Relaxed structures from a DFT study of the reaction Cl* + H* → HCl(g) (recombinative desorption) at two neighbouring atoms of a step's edge (Si-Cl and Ge-H) on otherwise H-covered Si(001)-2×1 with unrebonded SB steps

They can include metastable forms and reference structures, such as a clean host or a free molecule. Learned potentials proposed many of the starting structures, and made any amorphous part.

A slab (GeH100Si203), relaxed in r2SCAN+rVV10 with the first 128 atoms held:
304
Lattice="15.3748 0 0 0 30.7495 0 0 0 22.5" pbc="T T F"
H 1.922 0.789 6
H 5.766 0.789 6
H 9.609 0.789 6
H 13.453 0.789 6
H 1.922 3.055 6
H 5.766 3.055 6
H 9.609 3.055 6
H 13.453 3.055 6
H 1.922 4.633 6
H 5.766 4.633 6
H 9.609 4.633 6
H 13.453 4.633 6
H 1.922 6.899 6
H 5.766 6.899 6
H 9.609 6.899 6
H 13.453 6.899 6
H 1.922 8.476 6
H 5.766 8.476 6
H 9.609 8.476 6
H 13.453 8.476 6
H 1.922 10.742 6
H 5.766 10.742 6
H 9.609 10.742 6
H 13.453 10.742 6
H 1.922 12.32 6
H 5.766 12.32 6
H 9.609 12.32 6
H 13.453 12.32 6
H 1.922 14.586 6
H 5.766 14.586 6
H 9.609 14.586 6
H 13.453 14.586 6
H 1.922 16.164 6
H 5.766 16.164 6
H 9.609 16.164 6
H 13.453 16.164 6
H 1.922 18.43 6
H 5.766 18.43 6
H 9.609 18.43 6
H 13.453 18.43 6
H 1.922 20.007 6
H 5.766 20.007 6
H 9.609 20.007 6
H 13.453 20.007 6
H 1.922 22.273 6
H 5.766 22.273 6
H 9.609 22.273 6
H 13.453 22.273 6
H 1.922 23.851 6
H 5.766 23.851 6
H 9.609 23.851 6
H 13.453 23.851 6
H 1.922 26.117 6
H 5.766 26.117 6
H 9.609 26.117 6
H 13.453 26.117 6
H 1.922 27.695 6
H 5.766 27.695 6
H 9.609 27.695 6
H 13.453 27.695 6
H 1.922 29.961 6
H 5.766 29.961 6
H 9.609 29.961 6
H 13.453 29.961 6
Si 1.922 1.922 6.968
Si 5.766 1.922 6.968
Si 9.609 1.922 6.968
Si 13.453 1.922 6.968
Si 1.922 5.766 6.968
Si 5.766 5.766 6.968
Si 9.609 5.766 6.968
Si 13.453 5.766 6.968
Si 1.922 9.609 6.968
Si 5.766 9.609 6.968
Si 9.609 9.609 6.968
Si 13.453 9.609 6.968
Si 1.922 13.453 6.968
Si 5.766 13.453 6.968
Si 9.609 13.453 6.968
Si 13.453 13.453 6.968
Si 1.922 17.297 6.968
Si 5.766 17.297 6.968
Si 9.609 17.297 6.968
Si 13.453 17.297 6.968
Si 1.922 21.14 6.968
Si 5.766 21.14 6.968
Si 9.609 21.14 6.968
Si 13.453 21.14 6.968
Si 1.922 24.984 6.968
Si 5.766 24.984 6.968
Si 9.609 24.984 6.968
Si 13.453 24.984 6.968
Si 1.922 28.828 6.968
Si 5.766 28.828 6.968
Si 9.609 28.828 6.968
Si 13.453 28.828 6.968
Si 0 1.922 8.327
Si 3.844 1.922 8.327
Si 7.687 1.922 8.327
Si 11.531 1.922 8.327
Si 0 5.766 8.327
Si 3.844 5.766 8.327
Si 7.687 5.766 8.327
Si 11.531 5.766 8.327
Si 0 9.609 8.327
Si 3.844 9.609 8.327
Si 7.687 9.609 8.327
Si 11.531 9.609 8.327
Si 0 13.453 8.327
Si 3.844 13.453 8.327
Si 7.687 13.453 8.327
Si 11.531 13.453 8.327
Si 0 17.297 8.327
Si 3.844 17.297 8.327
Si 7.687 17.297 8.327
Si 11.531 17.297 8.327
Si 0 21.14 8.327
Si 3.844 21.14 8.327
Si 7.687 21.14 8.327
Si 11.531 21.14 8.327
Si 0 24.984 8.327
Si 3.844 24.984 8.327
Si 7.687 24.984 8.327
Si 11.531 24.984 8.327
Si 0 28.828 8.327
Si 3.844 28.828 8.327
Si 7.687 28.828 8.327
Si 11.531 28.828 8.327
Si 0 0.002 9.624
Si 3.844 0.002 9.624
Si 7.687 0.002 9.624
Si 11.531 0.002 9.624
Si 0 7.686 9.624
Si 3.844 7.686 9.624
Si 7.688 7.686 9.624
Si 11.531 7.686 9.624
Si 0.001 3.844 9.745
Si 3.843 3.844 9.745
Si 7.688 3.844 9.745
Si 11.53 3.844 9.745
Si 3.862 11.513 9.714
Si 7.67 11.513 9.714
Si 11.548 11.514 9.716
Si 15.36 11.513 9.713
Si 3.864 15.372 9.686
Si 7.668 15.372 9.686
Si 11.551 15.371 9.688
Si 15.355 15.372 9.686
Si 3.877 19.219 9.682
Si 7.653 19.218 9.682
Si 11.564 19.218 9.683
Si 15.339 19.218 9.683
Si 3.863 23.065 9.686
Si 7.667 23.066 9.686
Si 11.551 23.065 9.686
Si 15.354 23.065 9.686
Si 3.86 26.923 9.714
Si 7.67 26.924 9.714
Si 11.548 26.924 9.714
Si 15.358 26.923 9.714
Si 1.922 0.021 10.932
Si 5.766 0.007 10.932
Si 9.609 0.021 10.932
Si 13.453 0.006 10.932
Si 1.922 7.666 10.932
Si 5.766 7.681 10.932
Si 9.609 7.666 10.932
Si 13.453 7.68 10.933
Si 1.923 15.328 10.994
Si 9.608 15.326 10.997
Si 1.921 19.218 10.953
Si 9.609 19.217 10.955
Si 1.921 23.109 10.994
Si 9.609 23.109 10.994
Si 1.924 11.442 11.052
Si 9.607 11.442 11.052
Si 5.766 11.519 11.141
Si 13.457 11.515 11.138
Si 5.766 15.387 11.099
Si 13.455 15.385 11.101
Si 5.764 19.22 11.124
Si 13.451 19.217 11.127
Si 5.765 23.052 11.099
Si 13.453 23.051 11.1
Si 5.765 26.919 11.14
Si 13.453 26.919 11.14
Si 1.922 26.994 11.052
Si 9.609 26.994 11.052
Si 1.922 3.843 11.153
Si 5.766 3.844 11.151
Si 9.609 3.844 11.153
Si 13.453 3.843 11.151
Si 1.929 13.382 12.332
Si 9.593 13.379 12.332
Si 1.921 17.287 12.268
Si 9.607 17.285 12.271
Si 1.921 21.15 12.268
Si 9.608 21.151 12.268
Si 1.921 25.054 12.334
Si 9.609 25.055 12.333
Si 1.922 1.831 12.416
Si 5.766 1.826 12.411
Si 9.609 1.831 12.416
Si 13.453 1.825 12.411
Si 1.922 5.856 12.416
Si 5.766 5.862 12.411
Si 9.609 5.856 12.416
Si 13.453 5.861 12.411
Si 1.922 9.487 12.4
Si 5.766 9.502 12.408
Si 9.609 9.487 12.4
Si 13.454 9.501 12.408
Si 1.922 28.949 12.399
Si 5.765 28.935 12.407
Si 9.609 28.95 12.399
Si 13.453 28.935 12.407
Si 5.764 13.484 12.495
Si 13.478 13.477 12.488
Si 5.763 17.297 12.519
Si 13.451 17.292 12.527
Si 5.765 21.144 12.521
Si 13.452 21.142 12.522
Si 5.765 24.957 12.496
Si 13.453 24.956 12.496
Si -0.001 1.21 13.629
Si 3.845 1.21 13.628
Si 7.687 1.21 13.629
Si 11.532 1.21 13.628
Si 0 6.476 13.629
Si 3.845 6.477 13.629
Si 7.687 6.477 13.629
Si 11.532 6.477 13.629
Si 0.001 8.888 13.624
Si 3.844 8.888 13.624
Si 7.688 8.888 13.624
Si 11.531 8.888 13.624
Si 0 29.548 13.624
Si 3.843 29.548 13.624
Si 7.688 29.548 13.624
Si 11.531 29.548 13.624
Si 0.084 13.478 13.769
Si 3.776 13.481 13.769
Si 7.752 13.484 13.77
Ge 11.47 13.474 13.797
Si 0.111 17.297 13.763
Si 3.732 17.299 13.76
Si 7.793 17.303 13.761
Si 11.417 17.302 13.768
Si 0.11 21.139 13.762
Si 3.732 21.14 13.761
Si 7.797 21.143 13.76
Si 11.419 21.144 13.761
Si 0.071 24.957 13.768
Si 3.772 24.957 13.769
Si 7.758 24.959 13.768
Si 11.459 24.959 13.768
H 0.097 12.26 14.64
H 3.76 12.264 14.64
H 7.768 12.269 14.644
H 0.087 26.174 14.64
H 3.755 26.175 14.64
H 7.775 26.178 14.637
H 11.443 26.178 14.637
H 11.45 12.218 14.689
H 3.847 1.738 15.025
H 7.684 1.738 15.025
H 11.535 1.738 15.025
H 15.371 1.739 15.025
H 3.848 5.949 15.025
H 7.684 5.949 15.025
H 11.534 5.949 15.025
H 15.372 5.948 15.025
H 0.008 9.418 15.019
H 3.836 9.418 15.019
H 7.695 9.418 15.019
H 11.524 9.417 15.019
Si 0.72 15.387 14.997
Si 3.131 15.389 14.996
Si 8.388 15.395 15
Si 10.796 15.415 15.027
Si 0.718 19.219 14.98
Si 3.126 19.219 14.979
Si 8.403 19.223 14.979
Si 10.81 19.226 14.98
Si 0.716 23.05 14.996
Si 3.127 23.05 14.996
Si 8.403 23.053 14.996
Si 10.814 23.053 14.996
H 0.008 29.018 15.019
H 3.836 29.018 15.019
H 7.695 29.019 15.019
H 11.523 29.019 15.019
H 0.183 15.402 16.39
H 3.668 15.408 16.388
H 7.838 15.41 16.388
H 11.323 15.439 16.422
H 0.183 19.219 16.373
H 3.663 19.219 16.372
H 7.865 19.222 16.372
H 11.346 19.225 16.374
H 0.18 23.031 16.389
H 3.664 23.031 16.389
H 7.866 23.033 16.388
H 11.35 23.034 16.389

A slab (GeH98Si203), relaxed in r2SCAN+rVV10 with the first 128 atoms held:
302
Lattice="15.3748 0 0 0 30.7495 0 0 0 22.5" pbc="T T F"
H 1.922 0.789 6
H 5.766 0.789 6
H 9.609 0.789 6
H 13.453 0.789 6
H 1.922 3.055 6
H 5.766 3.055 6
H 9.609 3.055 6
H 13.453 3.055 6
H 1.922 4.633 6
H 5.766 4.633 6
H 9.609 4.633 6
H 13.453 4.633 6
H 1.922 6.899 6
H 5.766 6.899 6
H 9.609 6.899 6
H 13.453 6.899 6
H 1.922 8.476 6
H 5.766 8.476 6
H 9.609 8.476 6
H 13.453 8.476 6
H 1.922 10.742 6
H 5.766 10.742 6
H 9.609 10.742 6
H 13.453 10.742 6
H 1.922 12.32 6
H 5.766 12.32 6
H 9.609 12.32 6
H 13.453 12.32 6
H 1.922 14.586 6
H 5.766 14.586 6
H 9.609 14.586 6
H 13.453 14.586 6
H 1.922 16.164 6
H 5.766 16.164 6
H 9.609 16.164 6
H 13.453 16.164 6
H 1.922 18.43 6
H 5.766 18.43 6
H 9.609 18.43 6
H 13.453 18.43 6
H 1.922 20.007 6
H 5.766 20.007 6
H 9.609 20.007 6
H 13.453 20.007 6
H 1.922 22.273 6
H 5.766 22.273 6
H 9.609 22.273 6
H 13.453 22.273 6
H 1.922 23.851 6
H 5.766 23.851 6
H 9.609 23.851 6
H 13.453 23.851 6
H 1.922 26.117 6
H 5.766 26.117 6
H 9.609 26.117 6
H 13.453 26.117 6
H 1.922 27.695 6
H 5.766 27.695 6
H 9.609 27.695 6
H 13.453 27.695 6
H 1.922 29.961 6
H 5.766 29.961 6
H 9.609 29.961 6
H 13.453 29.961 6
Si 1.922 1.922 6.968
Si 5.766 1.922 6.968
Si 9.609 1.922 6.968
Si 13.453 1.922 6.968
Si 1.922 5.766 6.968
Si 5.766 5.766 6.968
Si 9.609 5.766 6.968
Si 13.453 5.766 6.968
Si 1.922 9.609 6.968
Si 5.766 9.609 6.968
Si 9.609 9.609 6.968
Si 13.453 9.609 6.968
Si 1.922 13.453 6.968
Si 5.766 13.453 6.968
Si 9.609 13.453 6.968
Si 13.453 13.453 6.968
Si 1.922 17.297 6.968
Si 5.766 17.297 6.968
Si 9.609 17.297 6.968
Si 13.453 17.297 6.968
Si 1.922 21.14 6.968
Si 5.766 21.14 6.968
Si 9.609 21.14 6.968
Si 13.453 21.14 6.968
Si 1.922 24.984 6.968
Si 5.766 24.984 6.968
Si 9.609 24.984 6.968
Si 13.453 24.984 6.968
Si 1.922 28.828 6.968
Si 5.766 28.828 6.968
Si 9.609 28.828 6.968
Si 13.453 28.828 6.968
Si 0 1.922 8.327
Si 3.844 1.922 8.327
Si 7.687 1.922 8.327
Si 11.531 1.922 8.327
Si 0 5.766 8.327
Si 3.844 5.766 8.327
Si 7.687 5.766 8.327
Si 11.531 5.766 8.327
Si 0 9.609 8.327
Si 3.844 9.609 8.327
Si 7.687 9.609 8.327
Si 11.531 9.609 8.327
Si 0 13.453 8.327
Si 3.844 13.453 8.327
Si 7.687 13.453 8.327
Si 11.531 13.453 8.327
Si 0 17.297 8.327
Si 3.844 17.297 8.327
Si 7.687 17.297 8.327
Si 11.531 17.297 8.327
Si 0 21.14 8.327
Si 3.844 21.14 8.327
Si 7.687 21.14 8.327
Si 11.531 21.14 8.327
Si 0 24.984 8.327
Si 3.844 24.984 8.327
Si 7.687 24.984 8.327
Si 11.531 24.984 8.327
Si 0 28.828 8.327
Si 3.844 28.828 8.327
Si 7.687 28.828 8.327
Si 11.531 28.828 8.327
Si 0 0.002 9.624
Si 3.844 0.002 9.624
Si 7.687 0.002 9.624
Si 11.531 0.002 9.624
Si 0 7.686 9.624
Si 3.844 7.686 9.624
Si 7.688 7.686 9.624
Si 11.531 7.685 9.624
Si 0 3.844 9.746
Si 3.843 3.844 9.746
Si 7.689 3.844 9.746
Si 11.53 3.844 9.746
Si 3.862 11.514 9.714
Si 7.67 11.514 9.713
Si 11.548 11.515 9.716
Si 15.361 11.513 9.713
Si 3.862 15.373 9.684
Si 7.664 15.37 9.687
Si 11.555 15.37 9.687
Si 15.358 15.372 9.685
Si 3.876 19.218 9.682
Si 7.653 19.217 9.683
Si 11.564 19.217 9.684
Si 15.339 19.217 9.684
Si 3.863 23.065 9.686
Si 7.667 23.065 9.686
Si 11.551 23.065 9.686
Si 15.354 23.065 9.686
Si 3.86 26.923 9.714
Si 7.67 26.923 9.714
Si 11.548 26.923 9.714
Si 15.358 26.923 9.714
Si 1.922 0.021 10.932
Si 5.766 0.007 10.932
Si 9.609 0.021 10.932
Si 13.453 0.006 10.932
Si 1.922 7.667 10.932
Si 5.766 7.68 10.932
Si 9.609 7.666 10.932
Si 13.453 7.68 10.932
Si 1.923 15.329 10.994
Si 9.61 15.325 10.99
Si 1.921 19.218 10.954
Si 9.608 19.214 10.957
Si 1.921 23.109 10.995
Si 9.609 23.108 10.993
Si 1.924 11.443 11.052
Si 9.607 11.441 11.051
Si 5.767 11.515 11.14
Si 13.457 11.512 11.136
Si 5.763 15.386 11.099
Si 13.456 15.385 11.101
Si 5.764 19.218 11.125
Si 13.451 19.214 11.129
Si 5.765 23.051 11.099
Si 13.453 23.05 11.1
Si 5.765 26.919 11.14
Si 13.453 26.919 11.14
Si 1.922 26.994 11.052
Si 9.609 26.994 11.052
Si 1.922 3.844 11.153
Si 5.766 3.844 11.152
Si 9.609 3.845 11.155
Si 13.452 3.844 11.152
Si 1.931 13.384 12.331
Si 9.594 13.374 12.338
Si 1.92 17.287 12.269
Si 9.606 17.277 12.273
Si 9.608 21.15 12.267
Si 1.921 21.15 12.268
Si 1.921 25.055 12.334
Si 9.609 25.054 12.333
Si 1.922 1.831 12.416
Si 5.766 1.826 12.411
Si 9.609 1.831 12.417
Si 13.453 1.825 12.411
Si 1.922 5.856 12.416
Si 5.767 5.863 12.413
Si 9.609 5.858 12.419
Si 13.452 5.863 12.413
Si 1.923 9.487 12.4
Si 5.765 9.502 12.407
Si 9.609 9.488 12.396
Si 13.455 9.501 12.406
Si 1.922 28.949 12.399
Si 5.765 28.935 12.407
Si 9.609 28.949 12.399
Si 13.453 28.934 12.408
Si 5.759 13.475 12.499
Si 13.484 13.469 12.491
Si 5.762 17.294 12.523
Si 13.451 17.289 12.53
Si 5.764 21.143 12.521
Si 13.452 21.141 12.522
Si 5.765 24.956 12.495
Si 13.453 24.955 12.495
Si -0.001 1.21 13.629
Si 3.845 1.21 13.628
Si 7.687 1.21 13.629
Si 11.532 1.21 13.629
Si 0 6.477 13.629
Si 3.845 6.477 13.629
Si 7.687 6.482 13.631
Si 11.532 6.483 13.631
Si 0.001 8.889 13.624
Si 3.844 8.889 13.624
Si 7.688 8.895 13.624
Si 11.531 8.897 13.623
Si 0 29.548 13.624
Si 3.843 29.548 13.624
Si 7.688 29.548 13.624
Si 11.531 29.548 13.624
Si 7.751 13.535 13.739
Si 0.089 13.476 13.772
Si 3.772 13.479 13.774
Ge 11.471 13.501 13.788
Si 0.111 17.296 13.765
Si 3.731 17.298 13.762
Si 7.792 17.303 13.763
Si 11.415 17.301 13.767
Si 0.11 21.139 13.762
Si 3.732 21.14 13.761
Si 7.797 21.145 13.76
Si 11.419 21.145 13.76
Si 0.07 24.957 13.768
Si 3.772 24.957 13.768
Si 7.758 24.96 13.767
Si 11.46 24.96 13.768
H 0.107 12.258 14.641
H 3.751 12.262 14.643
H 0.087 26.174 14.64
H 3.756 26.174 14.64
H 7.775 26.179 14.636
H 11.443 26.179 14.636
H 3.847 1.738 15.025
H 7.684 1.738 15.025
H 11.534 1.737 15.025
H 15.371 1.738 15.025
H 3.847 5.949 15.026
H 15.372 5.949 15.026
H 7.684 5.954 15.028
H 11.535 5.956 15.028
H 0.008 9.419 15.019
H 3.837 9.419 15.019
H 7.696 9.432 15.017
H 11.523 9.433 15.016
Si 0.72 15.386 15
Si 3.131 15.389 14.999
Si 8.387 15.394 15.016
Si 10.787 15.416 15.042
Si 0.718 19.219 14.981
Si 3.125 19.219 14.98
Si 8.403 19.226 14.98
Si 10.809 19.227 14.981
Si 0.716 23.049 14.996
Si 3.127 23.05 14.996
Si 8.403 23.054 14.996
Si 10.813 23.054 14.996
H 0.008 29.018 15.019
H 3.836 29.018 15.019
H 7.695 29.018 15.019
H 11.523 29.018 15.019
H 0.182 15.401 16.392
H 3.669 15.408 16.391
H 7.823 15.418 16.397
H 11.324 15.457 16.433
H 0.181 19.22 16.374
H 3.662 19.22 16.373
H 7.864 19.225 16.373
H 11.346 19.225 16.374
H 0.18 23.031 16.389
H 3.663 23.031 16.389
H 7.866 23.033 16.388
H 11.35 23.033 16.389
